Relaxed structures from a DFT study of an adlayer of SiH3 on Si-terminated TiSi(210) (axes b < c < a)

They can include metastable forms and reference structures, such as a clean host or a free molecule. Learned potentials proposed many of the starting structures, and made any amorphous part.

A slab (H3Si33Ti32), relaxed in rev-vdW-DF2 with the first 36 atoms held:
68
Lattice="10.9641 0 0 -4.5495 8.8918 0 0 0 25" pbc="T T F"
Si -0.157 1.901 6
Si 4.657 3.206 6
Si -2.432 6.347 6
Si 2.382 7.652 6
Ti 2.087 3.151 6.142
Ti 6.984 4.295 6.142
Ti -0.188 7.597 6.142
Ti 4.709 8.741 6.142
Ti 1.447 0.019 6.636
Ti 6.344 1.162 6.636
Ti -0.828 4.465 6.636
Ti 4.069 5.608 6.636
Si 3.774 1.107 6.778
Si 8.588 2.413 6.778
Si 1.499 5.553 6.778
Si 6.313 6.859 6.778
Si 8.401 0.67 8.426
Si 2.251 1.975 8.426
Si 6.126 5.116 8.426
Si -0.024 6.421 8.426
Ti -0.319 1.92 8.568
Ti 4.578 3.064 8.568
Ti -2.594 6.366 8.568
Ti 2.303 7.51 8.568
Ti 7.73 3.234 9.062
Ti 1.663 4.377 9.062
Ti 5.455 7.68 9.062
Ti -0.612 8.823 9.062
Si 6.182 1.181 9.204
Si -0.907 4.322 9.204
Si 3.907 5.627 9.204
Si -3.182 8.768 9.204
Si -0.155 0.744 10.852
Si 3.72 3.885 10.852
Si -2.43 5.19 10.852
Si 1.445 8.331 10.852
Ti 8.233 0.698 11.038
Ti 2.171 1.815 11.036
Ti 5.954 5.14 11.043
Ti -0.102 6.265 11.038
Ti 5.317 1.995 11.508
Ti -0.748 3.143 11.494
Ti 3.042 6.442 11.51
Ti -3.02 7.596 11.51
Si 7.619 3.132 11.62
Si 1.52 4.346 11.614
Si 5.343 7.579 11.627
Si -0.754 8.792 11.635
Ti -2.456 5.027 13.344
Ti -0.208 0.613 13.418
Ti 3.592 3.916 13.353
Ti 1.327 8.352 13.353
Si 1.314 2.73 13.462
Si 6.187 3.904 13.523
Si -0.915 7.148 13.499
Si 3.897 8.351 13.512
Ti 2.933 0.819 13.829
Ti 7.87 1.901 13.765
Ti 0.669 5.247 13.771
Ti 5.541 6.316 13.763
Si -3.188 7.443 14.114
Si 5.249 1.825 14.182
Si -0.924 3.191 14.153
Si 2.951 6.276 14.195
H -0.264 0.896 15.36
Si 1.155 0.25 15.655
H 2.458 1.161 15.714
H -3.543 8.757 17.088

A slab (H3Si33Ti32), relaxed in rev-vdW-DF2 with the first 36 atoms held:
68
Lattice="10.9641 0 0 -4.5495 8.8918 0 0 0 25" pbc="T T F"
Si -0.157 1.901 6
Si 4.657 3.206 6
Si -2.432 6.347 6
Si 2.382 7.652 6
Ti 2.087 3.151 6.142
Ti 6.984 4.295 6.142
Ti -0.188 7.597 6.142
Ti 4.709 8.741 6.142
Ti 1.447 0.019 6.636
Ti 6.344 1.162 6.636
Ti -0.828 4.465 6.636
Ti 4.069 5.608 6.636
Si 3.774 1.107 6.778
Si 8.588 2.413 6.778
Si 1.499 5.553 6.778
Si 6.313 6.859 6.778
Si 8.401 0.67 8.426
Si 2.251 1.975 8.426
Si 6.126 5.116 8.426
Si -0.024 6.421 8.426
Ti -0.319 1.92 8.568
Ti 4.578 3.064 8.568
Ti -2.594 6.366 8.568
Ti 2.303 7.51 8.568
Ti 7.73 3.234 9.062
Ti 1.663 4.377 9.062
Ti 5.455 7.68 9.062
Ti -0.612 8.823 9.062
Si 6.182 1.181 9.204
Si -0.907 4.322 9.204
Si 3.907 5.627 9.204
Si -3.182 8.768 9.204
Si -0.155 0.744 10.852
Si 3.72 3.885 10.852
Si -2.43 5.19 10.852
Si 1.445 8.331 10.852
Ti 8.234 0.705 11.029
Ti 2.169 1.825 11.041
Ti 5.956 5.136 11.046
Ti -0.102 6.274 11.037
Ti 5.325 2.002 11.512
Ti -0.749 3.148 11.502
Ti 3.042 6.436 11.492
Ti -3.019 7.582 11.501
Si 1.518 4.347 11.625
Si 5.354 7.579 11.619
Si -0.759 8.797 11.626
Si 7.626 3.135 11.662
Ti -0.27 0.654 13.365
Ti 3.594 3.925 13.355
Ti -2.512 5.115 13.351
Si 3.859 8.338 13.395
Ti 1.301 8.364 13.355
Si 1.306 2.738 13.534
Si 6.178 3.922 13.54
Si -0.982 7.184 13.528
Ti 2.94 0.839 13.773
Ti 0.676 5.303 13.76
Ti 5.59 6.362 13.787
Ti 7.933 1.893 13.882
Si -0.922 3.296 14.139
Si 5.234 1.845 14.187
Si 2.969 6.296 14.188
Si -3.229 7.672 14.184
Si 9.51 0.734 15.773
H 8.108 1.472 15.792
H 4.563 8.349 16.464
H -0.686 1.52 16.798

A slab (H3Si33Ti32), relaxed in rev-vdW-DF2 with the first 36 atoms held:
68
Lattice="10.9641 0 0 -4.5495 8.8918 0 0 0 25" pbc="T T F"
Si -0.157 1.901 6
Si 4.657 3.206 6
Si -2.432 6.347 6
Si 2.382 7.652 6
Ti 2.087 3.151 6.142
Ti 6.984 4.295 6.142
Ti -0.188 7.597 6.142
Ti 4.709 8.741 6.142
Ti 1.447 0.019 6.636
Ti 6.344 1.162 6.636
Ti -0.828 4.465 6.636
Ti 4.069 5.608 6.636
Si 3.774 1.107 6.778
Si 8.588 2.413 6.778
Si 1.499 5.553 6.778
Si 6.313 6.859 6.778
Si 8.401 0.67 8.426
Si 2.251 1.975 8.426
Si 6.126 5.116 8.426
Si -0.024 6.421 8.426
Ti -0.319 1.92 8.568
Ti 4.578 3.064 8.568
Ti -2.594 6.366 8.568
Ti 2.303 7.51 8.568
Ti 7.73 3.234 9.062
Ti 1.663 4.377 9.062
Ti 5.455 7.68 9.062
Ti -0.612 8.823 9.062
Si 6.182 1.181 9.204
Si -0.907 4.322 9.204
Si 3.907 5.627 9.204
Si -3.182 8.768 9.204
Si -0.155 0.744 10.852
Si 3.72 3.885 10.852
Si -2.43 5.19 10.852
Si 1.445 8.331 10.852
Ti 8.224 0.692 11.037
Ti 2.169 1.824 11.036
Ti 5.958 5.134 11.032
Ti -0.105 6.265 11.035
Ti 5.325 2.009 11.491
Ti -0.751 3.142 11.508
Ti 3.042 6.441 11.505
Ti -3.016 7.589 11.508
Si 1.515 4.346 11.625
Si 5.357 7.569 11.608
Si -0.753 8.799 11.624
Si 7.624 3.133 11.652
Ti -0.204 0.627 13.349
Ti 3.583 3.931 13.351
Ti -2.482 5.087 13.355
Si 3.949 8.342 13.438
Ti 1.335 8.387 13.397
Si 1.299 2.732 13.522
Si 6.184 3.919 13.528
Si -0.963 7.178 13.528
Ti 2.914 0.821 13.76
Ti 7.843 1.871 13.839
Ti 0.659 5.273 13.77
Ti 5.588 6.345 13.764
Si 5.166 1.871 14.124
Si -0.944 3.185 14.184
Si 2.973 6.28 14.172
Si -3.215 7.622 14.183
Si 7.023 0.181 15.778
H 7.75 1.59 15.767
H 3.516 8.249 16.479
H 5.952 0.422 16.803

A slab (H3Si33Ti32), relaxed in rev-vdW-DF2 with the first 36 atoms held:
68
Lattice="10.9641 0 0 -4.5495 8.8918 0 0 0 25" pbc="T T F"
Si -0.157 1.901 6
Si 4.657 3.206 6
Si -2.432 6.347 6
Si 2.382 7.652 6
Ti 2.087 3.151 6.142
Ti 6.984 4.295 6.142
Ti -0.188 7.597 6.142
Ti 4.709 8.741 6.142
Ti 1.447 0.019 6.636
Ti 6.344 1.162 6.636
Ti -0.828 4.465 6.636
Ti 4.069 5.608 6.636
Si 3.774 1.107 6.778
Si 8.588 2.413 6.778
Si 1.499 5.553 6.778
Si 6.313 6.859 6.778
Si 8.401 0.67 8.426
Si 2.251 1.975 8.426
Si 6.126 5.116 8.426
Si -0.024 6.421 8.426
Ti -0.319 1.92 8.568
Ti 4.578 3.064 8.568
Ti -2.594 6.366 8.568
Ti 2.303 7.51 8.568
Ti 7.73 3.234 9.062
Ti 1.663 4.377 9.062
Ti 5.455 7.68 9.062
Ti -0.612 8.823 9.062
Si 6.182 1.181 9.204
Si -0.907 4.322 9.204
Si 3.907 5.627 9.204
Si -3.182 8.768 9.204
Si -0.155 0.744 10.852
Si 3.72 3.885 10.852
Si -2.43 5.19 10.852
Si 1.445 8.331 10.852
Ti 8.237 0.687 11.033
Ti 2.199 1.81 11.009
Ti 5.96 5.133 11.034
Ti -0.117 6.282 11.05
Ti 5.328 1.993 11.512
Ti -0.756 3.151 11.475
Ti 3.049 6.455 11.51
Ti -3.003 7.589 11.52
Si 7.624 3.128 11.623
Si 1.51 4.392 11.63
Si 5.356 7.57 11.616
Si -0.745 8.806 11.715
Si 1.236 2.652 13.247
Ti 3.593 3.87 13.311
Ti -0.207 0.575 13.351
Ti -2.457 5.051 13.356
Ti 1.357 8.327 13.375
Si 6.2 3.901 13.518
Si 3.923 8.343 13.515
Si -0.907 7.129 13.582
Ti 7.877 1.874 13.755
Ti 5.63 6.343 13.763
Ti 2.921 0.931 13.973
Ti 0.764 5.128 13.965
Si 5.302 1.799 14.183
Si -0.938 3.113 14.152
Si 3.028 6.261 14.195
Si -3.163 7.598 14.204
Si 2.542 3.349 15.541
H 2.163 1.817 15.75
H 1.138 4.061 15.761
H 3.234 3.669 16.833

A slab (H6Si34Ti32), relaxed in rev-vdW-DF2 with the first 36 atoms held:
72
Lattice="10.9641 0 0 -4.5495 8.8918 0 0 0 25" pbc="T T F"
Si -0.157 1.901 6
Si 4.657 3.206 6
Si -2.432 6.347 6
Si 2.382 7.652 6
Ti 2.087 3.151 6.142
Ti 6.984 4.295 6.142
Ti -0.188 7.597 6.142
Ti 4.709 8.741 6.142
Ti 1.447 0.019 6.636
Ti 6.344 1.162 6.636
Ti -0.828 4.465 6.636
Ti 4.069 5.608 6.636
Si 3.774 1.107 6.778
Si 8.588 2.413 6.778
Si 1.499 5.553 6.778
Si 6.313 6.859 6.778
Si 8.401 0.67 8.426
Si 2.251 1.975 8.426
Si 6.126 5.116 8.426
Si -0.024 6.421 8.426
Ti -0.319 1.92 8.568
Ti 4.578 3.064 8.568
Ti -2.594 6.366 8.568
Ti 2.303 7.51 8.568
Ti 7.73 3.234 9.062
Ti 1.663 4.377 9.062
Ti 5.455 7.68 9.062
Ti -0.612 8.823 9.062
Si 6.182 1.181 9.204
Si -0.907 4.322 9.204
Si 3.907 5.627 9.204
Si -3.182 8.768 9.204
Si -0.155 0.744 10.852
Si 3.72 3.885 10.852
Si -2.43 5.19 10.852
Si 1.445 8.331 10.852
Ti 8.221 0.682 11.04
Ti 2.171 1.824 11.04
Ti 5.958 5.135 11.029
Ti -0.094 6.267 11.03
Ti 5.326 2.01 11.492
Ti -0.744 3.144 11.504
Ti 3.049 6.439 11.497
Ti -3.024 7.596 11.492
Si 7.626 3.132 11.632
Si 1.516 4.346 11.639
Si 5.351 7.572 11.616
Si -0.744 8.805 11.628
Ti 3.598 3.899 13.345
Ti -0.202 0.624 13.35
Ti -2.486 5.081 13.352
Si -0.989 7.166 13.426
Si 1.302 2.73 13.527
Si 6.19 3.916 13.522
Ti 1.327 8.338 13.495
Si 3.938 8.335 13.489
Ti 2.918 0.821 13.775
Ti 7.871 1.89 13.806
Ti 0.675 5.307 13.836
Ti 5.619 6.345 13.765
Si 5.175 1.865 14.122
Si 3.048 6.226 14.145
Si -0.934 3.18 14.182
Si -3.192 7.62 14.184
H 7.81 1.714 15.667
H 0.276 5.609 15.657
Si 6.892 0.398 15.835
Si 0.704 7.154 15.824
H -0.565 7.64 16.473
H 3.398 8.471 16.526
H 6.007 0.945 16.922
H 1.657 6.918 16.964

A slab (H6Si34Ti32), relaxed in rev-vdW-DF2 with the first 36 atoms held:
72
Lattice="10.9641 0 0 -4.5495 8.8918 0 0 0 25" pbc="T T F"
Si -0.157 1.901 6
Si 4.657 3.206 6
Si -2.432 6.347 6
Si 2.382 7.652 6
Ti 2.087 3.151 6.142
Ti 6.984 4.295 6.142
Ti -0.188 7.597 6.142
Ti 4.709 8.741 6.142
Ti 1.447 0.019 6.636
Ti 6.344 1.162 6.636
Ti -0.828 4.465 6.636
Ti 4.069 5.608 6.636
Si 3.774 1.107 6.778
Si 8.588 2.413 6.778
Si 1.499 5.553 6.778
Si 6.313 6.859 6.778
Si 8.401 0.67 8.426
Si 2.251 1.975 8.426
Si 6.126 5.116 8.426
Si -0.024 6.421 8.426
Ti -0.319 1.92 8.568
Ti 4.578 3.064 8.568
Ti -2.594 6.366 8.568
Ti 2.303 7.51 8.568
Ti 7.73 3.234 9.062
Ti 1.663 4.377 9.062
Ti 5.455 7.68 9.062
Ti -0.612 8.823 9.062
Si 6.182 1.181 9.204
Si -0.907 4.322 9.204
Si 3.907 5.627 9.204
Si -3.182 8.768 9.204
Si -0.155 0.744 10.852
Si 3.72 3.885 10.852
Si -2.43 5.19 10.852
Si 1.445 8.331 10.852
Ti 8.231 0.694 11.039
Ti 2.185 1.81 11.032
Ti 5.956 5.14 11.039
Ti -0.089 6.256 11.032
Ti 5.301 1.998 11.53
Ti -0.753 3.145 11.502
Ti 3.026 6.444 11.53
Ti -3.028 7.591 11.502
Si 7.615 3.131 11.624
Si 1.521 4.328 11.619
Si 5.341 7.577 11.624
Si -0.754 8.774 11.619
Ti -0.202 0.622 13.352
Si 1.289 2.704 13.443
Ti 3.578 3.841 13.402
Ti -2.477 5.068 13.352
Si -0.986 7.149 13.443
Ti 1.303 8.286 13.402
Si 6.208 3.929 13.509
Si 3.934 8.375 13.509
Ti 2.947 0.832 13.787
Ti 7.959 1.931 13.769
Ti 0.673 5.277 13.787
Ti 5.684 6.377 13.769
Si 5.399 1.769 14.166
Si -0.894 3.202 14.207
Si 3.124 6.215 14.166
Si -3.169 7.648 14.207
H 3.352 4.006 15.297
H 1.077 8.452 15.297
Si 3.753 2.493 15.63
Si 1.479 6.939 15.63
H 2.758 1.257 15.701
H 0.483 5.702 15.701
H 4.081 2.635 17.08
H 1.806 7.081 17.08

A slab (H6Si34Ti32), relaxed in rev-vdW-DF2 with the first 36 atoms held:
72
Lattice="10.9641 0 0 -4.5495 8.8918 0 0 0 25" pbc="T T F"
Si -0.157 1.901 6
Si 4.657 3.206 6
Si -2.432 6.347 6
Si 2.382 7.652 6
Ti 2.087 3.151 6.142
Ti 6.984 4.295 6.142
Ti -0.188 7.597 6.142
Ti 4.709 8.741 6.142
Ti 1.447 0.019 6.636
Ti 6.344 1.162 6.636
Ti -0.828 4.465 6.636
Ti 4.069 5.608 6.636
Si 3.774 1.107 6.778
Si 8.588 2.413 6.778
Si 1.499 5.553 6.778
Si 6.313 6.859 6.778
Si 8.401 0.67 8.426
Si 2.251 1.975 8.426
Si 6.126 5.116 8.426
Si -0.024 6.421 8.426
Ti -0.319 1.92 8.568
Ti 4.578 3.064 8.568
Ti -2.594 6.366 8.568
Ti 2.303 7.51 8.568
Ti 7.73 3.234 9.062
Ti 1.663 4.377 9.062
Ti 5.455 7.68 9.062
Ti -0.612 8.823 9.062
Si 6.182 1.181 9.204
Si -0.907 4.322 9.204
Si 3.907 5.627 9.204
Si -3.182 8.768 9.204
Si -0.155 0.744 10.852
Si 3.72 3.885 10.852
Si -2.43 5.19 10.852
Si 1.445 8.331 10.852
Ti 8.231 0.7 11.031
Ti 2.186 1.815 11.029
Ti 5.95 5.152 11.035
Ti -0.1 6.259 11.04
Ti 5.302 1.988 11.521
Ti -0.751 3.14 11.505
Ti 3.04 6.451 11.511
Ti -3.033 7.578 11.525
Si 7.614 3.137 11.615
Si 1.525 4.343 11.614
Si 5.336 7.583 11.625
Si -0.762 8.766 11.628
Ti -0.259 0.673 13.337
Ti 1.324 8.29 13.341
Si 1.309 2.711 13.439
Ti 3.568 3.912 13.431
Si 6.174 3.917 13.438
Ti -2.5 5.047 13.434
Si -0.957 7.164 13.511
Si 3.902 8.365 13.495
Ti 7.954 1.921 13.749
Ti 2.995 0.862 13.796
Ti 0.688 5.278 13.756
Ti 5.609 6.361 13.806
Si 5.421 1.76 14.174
Si -0.872 3.181 14.19
Si 2.967 6.305 14.185
Si -3.188 7.794 14.169
H 3.278 4.017 15.351
H 8.368 4.763 15.358
Si 3.769 2.531 15.64
Si 7.442 6.021 15.649
H 2.739 1.332 15.713
H 5.875 5.837 15.721
H 4.192 2.633 17.069
H -3.195 6.312 17.076

A slab (H6Si34Ti32), relaxed in rev-vdW-DF2 with the first 36 atoms held:
72
Lattice="10.9641 0 0 -4.5495 8.8918 0 0 0 25" pbc="T T F"
Si -0.157 1.901 6
Si 4.657 3.206 6
Si -2.432 6.347 6
Si 2.382 7.652 6
Ti 2.087 3.151 6.142
Ti 6.984 4.295 6.142
Ti -0.188 7.597 6.142
Ti 4.709 8.741 6.142
Ti 1.447 0.019 6.636
Ti 6.344 1.162 6.636
Ti -0.828 4.465 6.636
Ti 4.069 5.608 6.636
Si 3.774 1.107 6.778
Si 8.588 2.413 6.778
Si 1.499 5.553 6.778
Si 6.313 6.859 6.778
Si 8.401 0.67 8.426
Si 2.251 1.975 8.426
Si 6.126 5.116 8.426
Si -0.024 6.421 8.426
Ti -0.319 1.92 8.568
Ti 4.578 3.064 8.568
Ti -2.594 6.366 8.568
Ti 2.303 7.51 8.568
Ti 7.73 3.234 9.062
Ti 1.663 4.377 9.062
Ti 5.455 7.68 9.062
Ti -0.612 8.823 9.062
Si 6.182 1.181 9.204
Si -0.907 4.322 9.204
Si 3.907 5.627 9.204
Si -3.182 8.768 9.204
Si -0.155 0.744 10.852
Si 3.72 3.885 10.852
Si -2.43 5.19 10.852
Si 1.445 8.331 10.852
Ti 8.236 0.701 11.024
Ti 2.178 1.817 11.034
Ti 5.955 5.133 11.046
Ti -0.098 6.267 11.033
Ti 5.313 1.999 11.529
Ti -0.75 3.153 11.495
Ti 3.04 6.443 11.491
Ti -3.016 7.58 11.503
Si 1.525 4.344 11.616
Si 5.358 7.573 11.614
Si -0.761 8.783 11.629
Si 7.623 3.13 11.662
Ti 1.312 8.288 13.339
Ti -0.26 0.645 13.365
Ti 3.573 3.917 13.429
Ti -2.503 5.108 13.354
Si 3.87 8.342 13.382
Si 1.297 2.72 13.454
Si 6.198 3.93 13.535
Si -0.985 7.173 13.516
Ti 0.686 5.309 13.743
Ti 2.943 0.834 13.809
Ti 5.605 6.375 13.787
Ti 8.005 1.907 13.877
Si -0.883 3.304 14.15
Si 5.394 1.758 14.165
Si 2.972 6.319 14.177
Si -3.221 7.668 14.2
H 3.285 4.003 15.355
H 2.696 1.361 15.729
Si 3.764 2.52 15.654
Si 9.536 0.7 15.763
H 8.144 1.469 15.781
H 4.556 8.325 16.456
H -0.647 1.465 16.795
H 4.2 2.623 17.076

A slab (H9Si35Ti32), relaxed in rev-vdW-DF2 with the first 36 atoms held:
76
Lattice="10.9641 0 0 -4.5495 8.8918 0 0 0 25" pbc="T T F"
Si -0.157 1.901 6
Si 4.657 3.206 6
Si -2.432 6.347 6
Si 2.382 7.652 6
Ti 2.087 3.151 6.142
Ti 6.984 4.295 6.142
Ti -0.188 7.597 6.142
Ti 4.709 8.741 6.142
Ti 1.447 0.019 6.636
Ti 6.344 1.162 6.636
Ti -0.828 4.465 6.636
Ti 4.069 5.608 6.636
Si 3.774 1.107 6.778
Si 8.588 2.413 6.778
Si 1.499 5.553 6.778
Si 6.313 6.859 6.778
Si 8.401 0.67 8.426
Si 2.251 1.975 8.426
Si 6.126 5.116 8.426
Si -0.024 6.421 8.426
Ti -0.319 1.92 8.568
Ti 4.578 3.064 8.568
Ti -2.594 6.366 8.568
Ti 2.303 7.51 8.568
Ti 7.73 3.234 9.062
Ti 1.663 4.377 9.062
Ti 5.455 7.68 9.062
Ti -0.612 8.823 9.062
Si 6.182 1.181 9.204
Si -0.907 4.322 9.204
Si 3.907 5.627 9.204
Si -3.182 8.768 9.204
Si -0.155 0.744 10.852
Si 3.72 3.885 10.852
Si -2.43 5.19 10.852
Si 1.445 8.331 10.852
Ti 8.219 0.688 11.038
Ti 2.172 1.827 11.036
Ti 5.958 5.146 11.024
Ti -0.098 6.266 11.032
Ti 5.328 2.005 11.488
Ti -0.741 3.139 11.507
Ti 3.05 6.44 11.495
Ti -3.034 7.587 11.506
Si 7.628 3.137 11.625
Si 1.514 4.353 11.636
Si 5.339 7.576 11.615
Si -0.75 8.802 11.624
Ti -0.255 0.68 13.338
Ti 3.597 3.91 13.344
Si 6.171 3.921 13.443
Ti -2.507 5.069 13.426
Si -0.974 7.175 13.421
Si 1.312 2.739 13.512
Ti 1.324 8.35 13.502
Si 3.927 8.336 13.477
Ti 2.973 0.873 13.767
Ti 7.876 1.889 13.795
Ti 0.689 5.31 13.835
Ti 5.619 6.351 13.801
Si 5.207 1.89 14.129
Si -0.915 3.175 14.174
Si 3.046 6.232 14.155
Si -3.178 7.793 14.162
H 8.391 4.767 15.343
H 7.831 1.721 15.658
H 0.305 5.599 15.66
H 5.889 5.879 15.72
Si 7.459 6.02 15.652
Si 6.906 0.404 15.831
Si 0.706 7.156 15.818
H -0.577 7.611 16.47
H 3.413 8.477 16.523
H 6.03 0.957 16.924
H 1.649 6.935 16.972
H -3.176 6.303 17.077

A slab (H9Si35Ti32), relaxed in rev-vdW-DF2 with the first 36 atoms held:
76
Lattice="10.9641 0 0 -4.5495 8.8918 0 0 0 25" pbc="T T F"
Si -0.157 1.901 6
Si 4.657 3.206 6
Si -2.432 6.347 6
Si 2.382 7.652 6
Ti 2.087 3.151 6.142
Ti 6.984 4.295 6.142
Ti -0.188 7.597 6.142
Ti 4.709 8.741 6.142
Ti 1.447 0.019 6.636
Ti 6.344 1.162 6.636
Ti -0.828 4.465 6.636
Ti 4.069 5.608 6.636
Si 3.774 1.107 6.778
Si 8.588 2.413 6.778
Si 1.499 5.553 6.778
Si 6.313 6.859 6.778
Si 8.401 0.67 8.426
Si 2.251 1.975 8.426
Si 6.126 5.116 8.426
Si -0.024 6.421 8.426
Ti -0.319 1.92 8.568
Ti 4.578 3.064 8.568
Ti -2.594 6.366 8.568
Ti 2.303 7.51 8.568
Ti 7.73 3.234 9.062
Ti 1.663 4.377 9.062
Ti 5.455 7.68 9.062
Ti -0.612 8.823 9.062
Si 6.182 1.181 9.204
Si -0.907 4.322 9.204
Si 3.907 5.627 9.204
Si -3.182 8.768 9.204
Si -0.155 0.744 10.852
Si 3.72 3.885 10.852
Si -2.43 5.19 10.852
Si 1.445 8.331 10.852
Ti 8.23 0.704 11.032
Ti 2.181 1.81 11.036
Ti 5.955 5.142 11.033
Ti -0.088 6.261 11.028
Ti 5.303 1.998 11.536
Ti -0.763 3.139 11.525
Ti 3.025 6.438 11.529
Ti -3.024 7.586 11.507
Si 7.603 3.136 11.625
Si 1.516 4.325 11.616
Si 5.344 7.578 11.612
Si -0.755 8.781 11.616
Ti -2.528 5.12 13.337
Ti -0.219 0.599 13.429
Si 1.299 2.709 13.435
Ti 3.571 3.85 13.407
Si -0.972 7.156 13.431
Ti 1.307 8.299 13.401
Si 3.912 8.368 13.43
Si 6.195 3.929 13.492
Ti 2.963 0.836 13.79
Ti 7.961 1.932 13.798
Ti 0.727 5.324 13.779
Ti 5.697 6.378 13.753
Si 5.403 1.775 14.18
Si -0.878 3.376 14.189
Si 3.161 6.228 14.188
Si -3.141 7.633 14.203
H 10.705 0.332 15.348
H 3.375 4.02 15.298
H 1.101 8.484 15.289
Si 9.748 1.573 15.64
Si 3.743 2.493 15.63
Si 1.494 6.965 15.625
H 2.753 1.246 15.699
H 8.171 1.436 15.713
H 0.514 5.71 15.689
H -0.892 1.836 17.073
H 4.048 2.636 17.085
H 1.798 7.114 17.08

A slab (H9Si35Ti32), relaxed in rev-vdW-DF2 with the first 36 atoms held:
76
Lattice="10.9641 0 0 -4.5495 8.8918 0 0 0 25" pbc="T T F"
Si -0.157 1.901 6
Si 4.657 3.206 6
Si -2.432 6.347 6
Si 2.382 7.652 6
Ti 2.087 3.151 6.142
Ti 6.984 4.295 6.142
Ti -0.188 7.597 6.142
Ti 4.709 8.741 6.142
Ti 1.447 0.019 6.636
Ti 6.344 1.162 6.636
Ti -0.828 4.465 6.636
Ti 4.069 5.608 6.636
Si 3.774 1.107 6.778
Si 8.588 2.413 6.778
Si 1.499 5.553 6.778
Si 6.313 6.859 6.778
Si 8.401 0.67 8.426
Si 2.251 1.975 8.426
Si 6.126 5.116 8.426
Si -0.024 6.421 8.426
Ti -0.319 1.92 8.568
Ti 4.578 3.064 8.568
Ti -2.594 6.366 8.568
Ti 2.303 7.51 8.568
Ti 7.73 3.234 9.062
Ti 1.663 4.377 9.062
Ti 5.455 7.68 9.062
Ti -0.612 8.823 9.062
Si 6.182 1.181 9.204
Si -0.907 4.322 9.204
Si 3.907 5.627 9.204
Si -3.182 8.768 9.204
Si -0.155 0.744 10.852
Si 3.72 3.885 10.852
Si -2.43 5.19 10.852
Si 1.445 8.331 10.852
Ti 8.225 0.682 11.039
Ti 2.177 1.818 11.035
Ti 5.956 5.131 11.033
Ti -0.093 6.266 11.027
Ti 5.311 2.007 11.514
Ti -0.747 3.149 11.495
Ti 3.049 6.444 11.485
Ti -3.022 7.594 11.493
Si 7.622 3.129 11.636
Si 1.52 4.347 11.624
Si 5.357 7.567 11.609
Si -0.751 8.794 11.627
Ti -0.196 0.62 13.348
Ti 3.568 3.902 13.412
Ti -2.48 5.086 13.352
Si -0.987 7.17 13.43
Si 1.286 2.723 13.451
Si 6.208 3.936 13.516
Ti 1.351 8.285 13.483
Si 3.953 8.344 13.468
Ti 2.921 0.836 13.801
Ti 7.92 1.898 13.817
Ti 0.678 5.312 13.807
Ti 5.635 6.365 13.769
Si 5.311 1.796 14.097
Si 3.046 6.256 14.108
Si -0.909 3.195 14.186
Si -3.181 7.628 14.201
H 3.287 3.996 15.35
H 0.342 5.558 15.647
H 2.685 1.379 15.733
H 7.877 1.656 15.673
Si 3.758 2.523 15.668
Si 6.991 0.313 15.818
Si 0.76 7.11 15.814
H -0.49 7.583 16.507
H 3.513 8.379 16.473
H 6.127 0.825 16.941
H 1.744 6.868 16.931
H 4.207 2.632 17.083

A slab (H9Si35Ti32), relaxed in rev-vdW-DF2 with the first 36 atoms held:
76
Lattice="10.9641 0 0 -4.5495 8.8918 0 0 0 25" pbc="T T F"
Si -0.157 1.901 6
Si 4.657 3.206 6
Si -2.432 6.347 6
Si 2.382 7.652 6
Ti 2.087 3.151 6.142
Ti 6.984 4.295 6.142
Ti -0.188 7.597 6.142
Ti 4.709 8.741 6.142
Ti 1.447 0.019 6.636
Ti 6.344 1.162 6.636
Ti -0.828 4.465 6.636
Ti 4.069 5.608 6.636
Si 3.774 1.107 6.778
Si 8.588 2.413 6.778
Si 1.499 5.553 6.778
Si 6.313 6.859 6.778
Si 8.401 0.67 8.426
Si 2.251 1.975 8.426
Si 6.126 5.116 8.426
Si -0.024 6.421 8.426
Ti -0.319 1.92 8.568
Ti 4.578 3.064 8.568
Ti -2.594 6.366 8.568
Ti 2.303 7.51 8.568
Ti 7.73 3.234 9.062
Ti 1.663 4.377 9.062
Ti 5.455 7.68 9.062
Ti -0.612 8.823 9.062
Si 6.182 1.181 9.204
Si -0.907 4.322 9.204
Si 3.907 5.627 9.204
Si -3.182 8.768 9.204
Si -0.155 0.744 10.852
Si 3.72 3.885 10.852
Si -2.43 5.19 10.852
Si 1.445 8.331 10.852
Ti 8.226 0.689 11.037
Ti 2.17 1.828 11.037
Ti 5.96 5.147 11.026
Ti -0.114 6.271 11.041
Ti 5.334 1.991 11.502
Ti -0.739 3.141 11.489
Ti 3.05 6.443 11.494
Ti -3.025 7.597 11.493
Si 7.642 3.133 11.63
Si 1.513 4.351 11.624
Si 5.35 7.571 11.624
Si -0.761 8.801 11.613
Ti -0.211 0.633 13.341
Ti 3.579 3.953 13.343
Si 6.182 3.947 13.401
Ti 1.314 8.378 13.416
Si 1.313 2.738 13.52
Ti -2.489 5.103 13.503
Si -0.975 7.209 13.479
Si 3.922 8.341 13.459
Ti 2.901 0.824 13.756
Ti 7.854 1.87 13.81
Ti 0.652 5.273 13.806
Ti 5.615 6.348 13.836
Si 5.121 1.97 14.124
Si -0.945 3.115 14.115
Si 2.978 6.271 14.156
Si -3.205 7.712 14.152
H 1.479 8.163 15.352
Si 6.369 0.791 15.664
H 7.867 1.324 15.701
H 0.482 5.328 15.668
H 5.65 5.896 15.665
Si 7.142 5.306 15.823
Si -1.127 5.369 15.834
H 6.767 4.006 16.488
H -1.152 6.708 16.523
H -1.204 4.339 16.93
H 7.52 6.213 16.964
H 5.981 0.892 17.099
